Relaxed structures: Pnma GaO2H(100) on P63/mmc MoTe2(0001)

4 cells of GaO2H(100) on 5 of MoTe2(0001), with [010] along [1-100]; the film is strained by +3.5% and −1.1% in the plane and −0.8% along its normal. The learned potential PET-MAD placed the film on the substrate, for up to three pairs of terminations. DFT then relaxed up to 6 Å on each side of the interface, with the rest of the substrate held and the rest of the film rigid, and the same atoms of each slab alone.

The interface (32 Ga, 32 H, 20 Mo, 64 O and 40 Te atoms), relaxed in r2SCAN+rVV10:
188
Lattice="0 6.1415 0 -8.8645 -3.0708 0 0 0 60.48" pbc="T T F"
Te -7.097 -2.047 7.173
Te -5.324 1.024 7.173
Te -1.778 1.024 7.173
Te -3.551 4.094 7.173
Te -0.005 4.094 7.173
Mo -5.326 -1.023 8.963
Mo -7.099 2.048 8.963
Mo -3.553 2.048 8.963
Mo -0.007 2.048 8.963
Mo -1.78 5.119 8.963
Te -7.098 -2.047 10.757
Te -5.325 1.024 10.757
Te -1.779 1.024 10.757
Te -3.552 4.094 10.757
Te -0.006 4.094 10.757
Te -5.319 -1.024 14.235
Te -7.092 2.047 14.235
Te -3.546 2.047 14.235
Te 0 2.047 14.235
Te -1.773 5.118 14.235
Mo -7.092 -2.047 16.03
Mo -5.319 1.024 16.03
Mo -1.773 1.024 16.03
Mo -3.546 4.094 16.03
Mo 0 4.094 16.03
Te -5.319 -1.024 17.825
Te -7.092 2.047 17.825
Te -3.546 2.047 17.825
Te 0 2.047 17.825
Te -1.773 5.118 17.825
Te -7.092 -2.047 21.354
Te -5.319 1.024 21.354
Te -1.773 1.024 21.354
Te -3.546 4.094 21.354
Te 0 4.094 21.354
Mo -5.319 -1.024 23.15
Mo -7.092 2.047 23.15
Mo -3.546 2.047 23.15
Mo 0 2.047 23.15
Mo -1.773 5.118 23.15
Te -7.092 -2.047 24.945
Te -5.319 1.024 24.945
Te -1.773 1.024 24.945
Te -3.546 4.094 24.945
Te 0 4.094 24.945
Te -8.836 -1.002 28.429
Te -5.287 -1.001 28.428
Te -7.062 2.057 28.423
Te -3.515 2.061 28.429
Te -1.743 5.136 28.429
Mo -7.061 -2.041 30.208
Mo -8.833 1.05 30.227
Mo -1.744 1.04 30.225
Mo -5.29 1.052 30.228
Mo -3.515 4.106 30.218
Te -8.816 -1.005 31.993
Te -5.296 -1.005 31.985
Te -7.066 2.067 32.031
Te -3.504 2.065 32.023
Te -1.758 5.135 32.015
O -4.978 0.528 34.906
O -0.549 0.52 34.904
O -4.976 3.593 34.903
O -0.549 3.598 34.905
H -5.945 0.528 35.075
H -1.515 0.514 35.076
H -5.944 3.593 35.069
H -1.515 3.603 35.077
Ga -8.579 -1.012 35.86
Ga -4.143 -1.01 35.864
Ga -8.574 2.058 35.858
Ga -4.141 2.06 35.855
O -7.395 -2.546 36.265
O -7.394 0.522 36.265
O -2.961 0.524 36.267
O -2.961 3.597 36.266
O -5.23 -1.012 37.402
O -5.228 2.06 37.399
O -0.798 2.059 37.401
O -0.796 5.131 37.401
Ga -6.328 0.525 37.858
Ga -1.895 0.524 37.859
Ga -6.328 3.594 37.858
Ga -1.895 3.595 37.859
H -8.397 -1.011 38.411
H -3.966 -1.011 38.413
H -8.398 2.06 38.409
H -3.965 2.061 38.41
O -7.447 -1.012 38.721
O -3.015 -1.012 38.721
O -7.447 2.059 38.72
O -3.014 2.059 38.721
O -5.694 0.523 39.777
O -1.262 0.523 39.777
O -5.694 3.594 39.777
O -1.262 3.594 39.777
H -4.752 0.544 40.123
H -0.32 0.544 40.123
H -4.752 3.615 40.123
H -0.32 3.615 40.123
Ga -6.822 -1.016 40.635
Ga -6.822 2.055 40.635
Ga -2.39 2.055 40.635
Ga -2.39 5.126 40.635
O -7.909 -2.555 41.139
O -7.909 0.515 41.139
O -3.477 0.515 41.139
O -3.477 3.586 41.139
O -5.692 -1.018 42.195
O -5.692 2.053 42.195
O -1.26 2.053 42.195
O -1.26 5.124 42.195
Ga -4.605 0.521 42.7
Ga -0.172 0.521 42.7
Ga -4.605 3.591 42.7
Ga -0.172 3.591 42.7
H -6.965 -0.994 43.22
H -6.965 2.077 43.22
H -2.533 2.077 43.22
H -2.533 5.148 43.22
O -7.908 -1.013 43.562
O -3.476 -1.013 43.562
O -7.908 2.057 43.562
O -3.476 2.057 43.562
O -5.229 0.521 44.615
O -0.797 0.521 44.615
O -5.229 3.592 44.615
O -0.797 3.592 44.615
H -6.17 0.494 44.96
H -1.738 0.494 44.96
H -6.17 3.565 44.96
H -1.738 3.565 44.96
Ga -8.533 -1.013 45.478
Ga -4.101 -1.013 45.478
Ga -8.533 2.058 45.478
Ga -4.101 2.058 45.478
O -7.447 -2.543 45.984
O -7.447 0.528 45.984
O -3.014 0.528 45.984
O -3.014 3.598 45.984
O -5.232 -1.011 47.038
O -5.232 2.059 47.038
O -0.8 2.059 47.038
O -0.8 5.13 47.038
Ga -6.316 0.52 47.544
Ga -1.884 0.52 47.544
Ga -6.316 3.59 47.544
Ga -1.884 3.59 47.544
H -8.383 -1.04 48.059
H -3.951 -1.04 48.059
H -8.383 2.031 48.059
H -3.951 2.031 48.059
O -7.443 -1.015 48.406
O -3.011 -1.014 48.406
O -7.443 2.056 48.406
O -3.011 2.056 48.406
O -5.693 0.52 49.461
O -1.261 0.52 49.461
O -5.693 3.591 49.461
O -1.261 3.591 49.461
H -4.745 0.519 49.781
H -0.313 0.519 49.781
H -4.745 3.59 49.781
H -0.313 3.59 49.781
Ga -6.813 -1.017 50.325
Ga -6.813 2.054 50.325
Ga -2.381 2.054 50.325
Ga -2.381 5.125 50.325
O -7.915 -2.551 50.781
O -7.915 0.519 50.781
O -3.483 0.519 50.781
O -3.483 3.59 50.781
O -5.755 -1.014 51.917
O -5.755 2.057 51.917
O -1.323 2.057 51.917
O -1.323 5.127 51.917
Ga -4.572 0.521 52.317
Ga -0.14 0.521 52.317
Ga -4.572 3.592 52.317
Ga -0.14 3.592 52.317
H -7.235 -1.014 53.17
H -7.235 2.057 53.17
H -2.803 2.057 53.17
H -2.803 5.128 53.17
O -8.202 -1.014 53.309
O -3.77 -1.014 53.309
O -8.202 2.057 53.309
O -3.77 2.057 53.309

The strained slab of Pnma GaO2H(100) alone (32 Ga, 32 H and 64 O atoms), relaxed in r2SCAN+rVV10:
128
Lattice="0 6.1415 0 -8.8645 -3.0708 0 0 0 32" pbc="T T F"
O -4.949 0.523 6.787
O -0.517 0.522 6.789
O -4.95 3.594 6.789
O -0.517 3.593 6.789
H -5.916 0.523 6.922
H -1.484 0.522 6.924
H -5.917 3.594 6.923
H -1.484 3.592 6.924
Ga -8.576 -1.013 7.77
Ga -4.144 -1.012 7.771
Ga -8.576 2.058 7.77
Ga -4.144 2.058 7.771
O -7.394 -2.549 8.179
O -7.395 0.522 8.18
O -2.961 0.522 8.179
O -2.962 3.593 8.179
O -5.232 -1.013 9.309
O -5.232 2.058 9.309
O -0.799 2.057 9.309
O -0.799 5.129 9.309
Ga -6.331 0.522 9.766
Ga -1.899 0.522 9.766
Ga -6.331 3.593 9.766
Ga -1.898 3.593 9.765
H -8.4 -1.012 10.322
H -3.967 -1.014 10.321
H -8.4 2.058 10.322
H -3.968 2.06 10.321
O -7.45 -1.014 10.632
O -3.018 -1.015 10.632
O -7.45 2.057 10.632
O -3.018 2.057 10.632
O -5.7 0.52 11.687
O -1.268 0.52 11.687
O -5.7 3.591 11.687
O -1.268 3.591 11.687
H -4.759 0.541 12.033
H -0.326 0.541 12.033
H -4.759 3.612 12.033
H -0.326 3.612 12.033
Ga -6.828 -1.019 12.545
Ga -6.828 2.052 12.545
Ga -2.396 2.052 12.545
Ga -2.396 5.123 12.545
O -7.916 -2.559 13.049
O -7.916 0.512 13.049
O -3.483 0.512 13.049
O -3.483 3.583 13.049
O -5.698 -1.021 14.105
O -5.698 2.05 14.105
O -1.266 2.05 14.105
O -1.266 5.12 14.105
Ga -4.611 0.517 14.61
Ga -0.179 0.517 14.61
Ga -4.611 3.588 14.61
Ga -0.179 3.588 14.61
H -6.972 -0.997 15.13
H -6.972 2.074 15.13
H -2.539 2.074 15.13
H -2.539 5.144 15.13
O -7.915 -1.017 15.472
O -3.482 -1.017 15.472
O -7.915 2.054 15.472
O -3.482 2.054 15.472
O -5.235 0.518 16.525
O -0.803 0.518 16.525
O -5.235 3.588 16.525
O -0.803 3.589 16.525
H -6.176 0.491 16.87
H -1.744 0.491 16.87
H -6.176 3.562 16.87
H -1.744 3.562 16.87
Ga -8.54 -1.016 17.388
Ga -4.107 -1.016 17.388
Ga -8.54 2.055 17.388
Ga -4.107 2.055 17.388
O -7.453 -2.546 17.894
O -7.453 0.524 17.894
O -3.021 0.524 17.894
O -3.021 3.595 17.894
O -5.238 -1.014 18.948
O -5.238 2.056 18.948
O -0.806 2.056 18.948
O -0.806 5.127 18.948
Ga -6.322 0.516 19.454
Ga -1.89 0.516 19.454
Ga -6.322 3.587 19.454
Ga -1.89 3.587 19.454
H -8.39 -1.043 19.968
H -3.957 -1.043 19.968
H -8.39 2.028 19.968
H -3.957 2.028 19.968
O -7.449 -1.018 20.316
O -3.017 -1.018 20.316
O -7.449 2.053 20.316
O -3.017 2.053 20.316
O -5.699 0.517 21.371
O -1.267 0.517 21.371
O -5.699 3.587 21.371
O -1.267 3.587 21.371
H -4.751 0.516 21.691
H -0.319 0.516 21.691
H -4.751 3.587 21.691
H -0.319 3.587 21.691
Ga -6.819 -1.02 22.235
Ga -6.819 2.051 22.235
Ga -2.387 2.051 22.235
Ga -2.387 5.122 22.235
O -7.921 -2.555 22.691
O -7.921 0.516 22.691
O -3.489 0.516 22.691
O -3.489 3.587 22.691
O -5.761 -1.018 23.827
O -5.761 2.053 23.827
O -1.329 2.053 23.827
O -1.329 5.124 23.827
Ga -4.579 0.518 24.226
Ga -0.146 0.518 24.226
Ga -4.579 3.589 24.226
Ga -0.146 3.589 24.226
H -7.241 -1.017 25.08
H -7.241 2.053 25.08
H -2.809 2.053 25.08
H -2.809 5.124 25.08
O -8.208 -1.017 25.218
O -3.776 -1.018 25.218
O -8.208 2.053 25.218
O -3.776 2.053 25.218
